Relaxed structures: Fd-3m LuIr2(110) on Cmcm ScGe(001)

2 cells of LuIr2(110) on 4 of ScGe(001), with [1-10] along [1-10]; the film is strained by +3.9% and −0.6% in the plane and −0.9% along its normal. The learned potential PET-MAD placed the film on the substrate, for up to three pairs of terminations. DFT then relaxed up to 6 Å on each side of the interface, with the rest of the substrate held and the rest of the film rigid, and the same atoms of each slab alone.

The interface (28 Ge, 40 Ir, 20 Lu and 28 Sc atoms), relaxed in r2SCAN+rVV10:
116
Lattice="-2.0044 5.0322 0 -14.0305 -5.0322 0 0 0 38.4" pbc="T T F"
Ge -14.025 -0.603 7.137
Ge -10.017 -0.603 7.137
Ge -6.008 -0.603 7.137
Ge -1.999 -0.603 7.137
Sc -14.026 -3.626 7.311
Sc -12.022 1.406 7.311
Sc -8.013 1.406 7.311
Sc -4.004 1.406 7.311
Ge -12.024 -4.087 9.135
Sc -12.024 -1.298 9.091
Sc -8.016 -1.298 9.091
Sc -4.007 -1.298 9.091
Ge -10.019 0.945 9.135
Ge -6.011 0.945 9.135
Ge -2.002 0.945 9.135
Sc -2.002 3.734 9.091
Sc -14.028 -3.628 11.034
Ge -14.03 -0.882 11.022
Ge -10.021 -0.882 11.022
Ge -6.012 -0.882 11.022
Sc -12.023 1.404 11.034
Sc -8.015 1.404 11.034
Sc -4.006 1.404 11.034
Ge -4.008 4.15 11.022
Ge -12.026 -4.13 12.892
Sc -12.026 -1.374 12.892
Sc -8.017 -1.374 12.892
Sc -4.009 -1.374 12.892
Ge -10.022 0.902 12.892
Ge -6.013 0.902 12.892
Ge -2.004 0.902 12.892
Sc -2.004 3.658 12.892
Sc -14.005 -3.696 14.8
Ge -14.049 -0.952 14.818
Ge -10.039 -0.938 14.763
Ge -6.04 -0.912 14.792
Sc -12.042 1.331 14.81
Sc -8.014 1.382 14.775
Sc -4.002 1.372 14.771
Ge -4.018 4.127 14.779
Ge -5.999 0.939 16.623
Ge -1.952 0.862 16.595
Ge -12.042 -4.235 16.715
Sc -12.054 -1.446 16.7
Sc -8.036 -1.387 16.652
Sc -4.078 -1.315 16.681
Ge -9.966 0.815 16.657
Sc -2.025 3.658 16.774
Sc -3.896 1.519 18.329
Sc -11.97 1.424 18.454
Ge -10.041 -0.825 18.564
Sc -7.778 1.626 18.598
Ge -4.182 4.245 18.619
Sc -14.098 -3.641 18.696
Ge -13.958 -0.822 18.897
Ge -6.566 -0.828 18.863
Ir -11.879 -2.16 19.61
Ir -2.183 3.32 19.647
Ir -4.292 -0.583 19.787
Ir -9.768 1.021 20.124
Ir -14.847 0.411 20.916
Ir -6.953 0.464 21.035
Ir -6.129 -2.108 21.12
Ir -14.058 -2.226 21.22
Lu -9.131 -1.701 21.207
Lu -2.045 0.749 21.208
Lu -4.864 2.536 21.238
Lu -11.975 0.091 21.345
Ir -11.754 -2.775 22.409
Ir -4.757 -0.245 22.418
Ir -2.231 3.733 22.41
Ir -8.996 0.991 22.602
Lu -14.341 -3.652 23.733
Ir -9.451 -3.308 23.749
Lu -7.261 -1.165 23.726
Ir -2.492 -0.856 23.723
Ir -10.558 -0.798 23.704
Ir -3.436 1.695 23.659
Lu -13.729 -0.519 23.769
Lu -6.603 2 23.782
Ir -11.717 -2.719 25.01
Ir -4.708 -0.161 25.022
Ir -2.239 3.575 25.028
Ir -9.272 1.058 25.094
Ir -12.982 -4.597 26.299
Ir -13.983 -2.08 26.302
Ir -5.966 -2.08 26.299
Lu -9.113 -1.761 26.3
Lu -11.834 0.113 26.302
Ir -6.967 0.437 26.302
Lu -2.098 0.755 26.3
Lu -4.819 2.629 26.302
Ir -11.727 -2.703 27.628
Ir -4.712 -0.187 27.628
Ir -9.22 1.055 27.63
Ir -2.204 3.571 27.63
Lu -14.3 -3.665 28.798
Ir -9.474 -3.342 28.841
Lu -7.285 -1.149 28.798
Ir -10.467 -0.826 28.849
Ir -2.459 -0.826 28.841
Lu -13.661 -0.516 28.796
Ir -3.452 1.69 28.849
Lu -6.646 2 28.796
Ir -11.621 -2.688 30.323
Ir -4.606 -0.172 30.323
Ir -9.331 1.041 30.33
Ir -2.316 3.557 30.33
Ir -12.975 -4.603 31.219
Ir -13.983 -2.094 31.152
Ir -5.96 -2.087 31.219
Ir -6.968 0.422 31.152
Lu -9.002 -1.713 31.296
Lu -11.949 0.061 31.292
Lu -1.987 0.803 31.296
Lu -4.934 2.577 31.292

The strained slab of Fd-3m LuIr2(110) alone (40 Ir and 20 Lu atoms), relaxed in r2SCAN+rVV10:
60
Lattice="-2.0044 5.0322 0 -14.0305 -5.0322 0 0 0 25.6" pbc="T T F"
Ir -11.622 -2.656 7.153
Ir -4.606 -0.138 7.152
Ir -9.463 0.983 7.153
Ir -2.446 3.497 7.152
Lu -9.108 -1.753 8.107
Lu -11.978 0.08 8.106
Lu -2.094 0.765 8.108
Lu -4.963 2.595 8.105
Ir -13.049 -4.609 8.268
Ir -6.034 -2.093 8.268
Ir -14.053 -2.092 8.369
Ir -7.036 0.423 8.368
Ir -11.797 -2.696 9.64
Ir -4.78 -0.185 9.64
Ir -9.289 1.028 9.642
Ir -2.281 3.55 9.64
Lu -14.398 -3.678 10.815
Lu -7.382 -1.163 10.814
Lu -13.707 -0.502 10.814
Lu -6.69 2.013 10.814
Ir -9.543 -3.345 10.91
Ir -10.553 -0.828 10.885
Ir -2.527 -0.832 10.911
Ir -3.53 1.684 10.886
Ir -11.792 -2.725 12.226
Ir -4.782 -0.205 12.225
Ir -9.294 1.059 12.226
Ir -2.278 3.572 12.226
Ir -13.052 -4.605 13.475
Ir -14.053 -2.088 13.478
Ir -6.037 -2.089 13.475
Lu -9.184 -1.769 13.476
Lu -11.905 0.105 13.478
Ir -7.038 0.428 13.478
Lu -2.168 0.747 13.476
Lu -4.889 2.621 13.478
Ir -11.798 -2.712 14.805
Ir -4.783 -0.196 14.805
Ir -9.29 1.046 14.807
Ir -2.275 3.563 14.807
Lu -14.371 -3.673 15.974
Ir -9.545 -3.35 16.017
Lu -7.356 -1.157 15.974
Ir -10.538 -0.834 16.026
Ir -2.53 -0.834 16.017
Lu -13.732 -0.525 15.972
Ir -3.522 1.682 16.026
Lu -6.716 1.992 15.972
Ir -11.692 -2.696 17.499
Ir -4.677 -0.18 17.499
Ir -9.402 1.033 17.507
Ir -2.386 3.549 17.507
Ir -14.054 -2.102 18.328
Ir -7.038 0.414 18.328
Ir -13.046 -4.612 18.395
Ir -6.03 -2.095 18.395
Lu -9.073 -1.722 18.472
Lu -12.02 0.053 18.469
Lu -2.058 0.795 18.472
Lu -5.004 2.569 18.469

The interface (28 Ge, 40 Ir, 20 Lu and 28 Sc atoms), relaxed in r2SCAN+rVV10:
116
Lattice="-2.0044 5.0322 0 -14.0305 -5.0322 0 0 0 38.4" pbc="T T F"
Ge -14.025 -0.603 6.577
Ge -10.017 -0.603 6.577
Ge -6.008 -0.603 6.577
Ge -1.999 -0.603 6.577
Sc -14.026 -3.626 6.75
Sc -12.022 1.406 6.75
Sc -8.013 1.406 6.75
Sc -4.004 1.406 6.75
Sc -12.024 -1.298 8.531
Sc -8.016 -1.298 8.531
Sc -4.007 -1.298 8.531
Sc -2.002 3.734 8.531
Ge -12.024 -4.087 8.575
Ge -10.019 0.945 8.575
Ge -6.011 0.945 8.575
Ge -2.002 0.945 8.575
Sc -14.028 -3.628 10.473
Ge -14.03 -0.882 10.462
Ge -10.021 -0.882 10.462
Ge -6.012 -0.882 10.462
Sc -12.023 1.404 10.473
Sc -8.015 1.404 10.473
Sc -4.006 1.404 10.473
Ge -4.008 4.15 10.462
Ge -12.026 -4.13 12.332
Sc -12.026 -1.374 12.332
Sc -8.017 -1.374 12.332
Sc -4.009 -1.374 12.332
Ge -10.022 0.902 12.332
Ge -6.013 0.902 12.332
Ge -2.004 0.902 12.332
Sc -2.004 3.658 12.332
Ge -14.076 -0.935 14.243
Ge -10.009 -0.927 14.197
Ge -6.049 -0.931 14.198
Sc -11.983 1.358 14.183
Sc -8.023 1.357 14.188
Ge -4.006 4.117 14.237
Sc -14.056 -3.675 14.294
Sc -3.986 1.368 14.275
Ge -11.913 -4.13 16.038
Sc -12.022 -1.373 16.027
Sc -4.105 -1.382 16.037
Ge -9.958 0.805 16.028
Ge -6.082 0.872 16.067
Sc -8.014 -1.431 16.167
Sc -2.054 3.688 16.264
Ge -1.925 0.911 16.355
Sc -11.866 1.342 17.865
Sc -4.192 1.435 17.908
Sc -13.567 -3.337 18.007
Sc -8.033 1.314 18.046
Ge -10.245 -0.879 18.069
Ge -4.425 4.099 18.053
Ge -5.872 -0.901 18.238
Ge -14.161 -0.697 18.202
Ir -8.139 -1.795 18.96
Ir -1.733 1.139 19.173
Ir -6.656 0.384 20.232
Ir -12.728 -4.489 20.342
Ir -13.866 -2.018 20.396
Lu -2.75 3.407 20.357
Ir -7.781 2.768 20.466
Lu -10.797 -2.338 20.596
Lu -9.877 0.804 20.574
Lu -3.71 -0.03 20.653
Ir -8.022 -1.361 21.654
Ir -12.578 -0.177 21.652
Ir -0.893 1.053 21.702
Ir -5.561 2.214 21.686
Ir -4.146 4.115 22.904
Ir -9.265 -3.307 22.959
Lu -15.12 -1.151 23.009
Ir -10.281 -0.805 23.003
Lu -5.48 -0.55 23.045
Lu -8.103 1.353 23.048
Ir -3.224 1.657 22.997
Lu -12.473 -3.021 23.062
Ir -7.991 -1.439 24.23
Ir -12.538 -0.168 24.263
Ir -1.007 1.047 24.252
Ir -5.5 2.303 24.272
Lu -10.624 -2.41 25.565
Ir -13.771 -2.091 25.564
Lu -3.609 0.106 25.565
Ir -14.774 0.425 25.567
Ir -6.755 0.426 25.564
Lu -9.907 0.748 25.567
Ir -7.759 2.941 25.567
Lu -2.892 3.264 25.567
Ir -8.04 -1.471 26.816
Ir -1.025 1.045 26.816
Ir -12.523 -0.202 26.906
Ir -5.508 2.314 26.906
Lu -12.384 -3 28.132
Lu -15.119 -1.131 28.132
Ir -10.271 -0.817 28.147
Lu -5.368 -0.484 28.132
Lu -8.103 1.385 28.132
Ir -11.262 1.671 28.146
Ir -3.256 1.699 28.147
Ir -4.247 4.187 28.146
Ir -8.003 -1.429 29.356
Ir -0.988 1.087 29.356
Ir -12.414 -0.156 29.674
Ir -5.399 2.36 29.674
Ir -12.761 -4.564 30.534
Ir -5.746 -2.047 30.534
Ir -13.77 -2.079 30.573
Ir -6.755 0.437 30.573
Lu -10.62 -2.405 30.725
Lu -3.605 0.111 30.725
Lu -9.707 0.84 30.864
Lu -2.692 3.356 30.864
Ir -8.164 -1.489 31.858
Ir -1.149 1.027 31.858

The strained slab of Fd-3m LuIr2(110) alone (40 Ir and 20 Lu atoms), relaxed in r2SCAN+rVV10:
60
Lattice="-2.0044 5.0322 0 -14.0305 -5.0322 0 0 0 25.92" pbc="T T F"
Ir -8.216 -1.616 6.686
Ir -1.207 0.908 6.685
Lu -9.748 0.803 7.729
Lu -2.732 3.318 7.727
Lu -10.614 -2.448 7.898
Ir -13.798 -2.113 7.898
Lu -3.6 0.071 7.898
Ir -6.779 0.403 7.897
Ir -14.817 0.42 8.015
Ir -7.802 2.935 8.018
Ir -12.495 -0.211 8.985
Ir -5.478 2.306 8.985
Ir -8.072 -1.361 9.182
Ir -1.051 1.148 9.183
Lu -12.453 -3.018 10.4
Lu -15.139 -1.148 10.404
Ir -10.296 -0.844 10.43
Lu -5.44 -0.502 10.399
Lu -8.123 1.369 10.405
Ir -11.261 1.652 10.392
Ir -3.28 1.677 10.43
Ir -4.256 4.174 10.393
Ir -7.981 -1.523 11.678
Ir -12.579 -0.203 11.653
Ir -0.965 0.996 11.678
Ir -5.562 2.31 11.653
Lu -10.652 -2.423 12.982
Ir -13.799 -2.103 12.98
Lu -3.637 0.093 12.982
Ir -14.802 0.412 12.984
Ir -6.783 0.413 12.98
Lu -9.935 0.736 12.983
Ir -7.787 2.928 12.984
Lu -2.92 3.252 12.983
Ir -8.068 -1.484 14.233
Ir -1.053 1.032 14.233
Ir -12.551 -0.215 14.323
Ir -5.536 2.301 14.323
Lu -12.412 -3.013 15.549
Lu -15.147 -1.143 15.549
Lu -5.397 -0.497 15.549
Lu -8.131 1.373 15.549
Ir -10.299 -0.83 15.564
Ir -11.29 1.658 15.563
Ir -3.284 1.686 15.564
Ir -4.275 4.174 15.563
Ir -8.032 -1.441 16.773
Ir -1.016 1.075 16.773
Ir -12.442 -0.169 17.09
Ir -5.427 2.347 17.09
Ir -12.789 -4.576 17.951
Ir -13.799 -2.092 17.99
Ir -5.774 -2.06 17.951
Ir -6.783 0.424 17.99
Lu -10.648 -2.418 18.142
Lu -3.633 0.098 18.142
Lu -9.735 0.827 18.281
Lu -2.72 3.343 18.281
Ir -8.192 -1.502 19.274
Ir -1.177 1.014 19.274
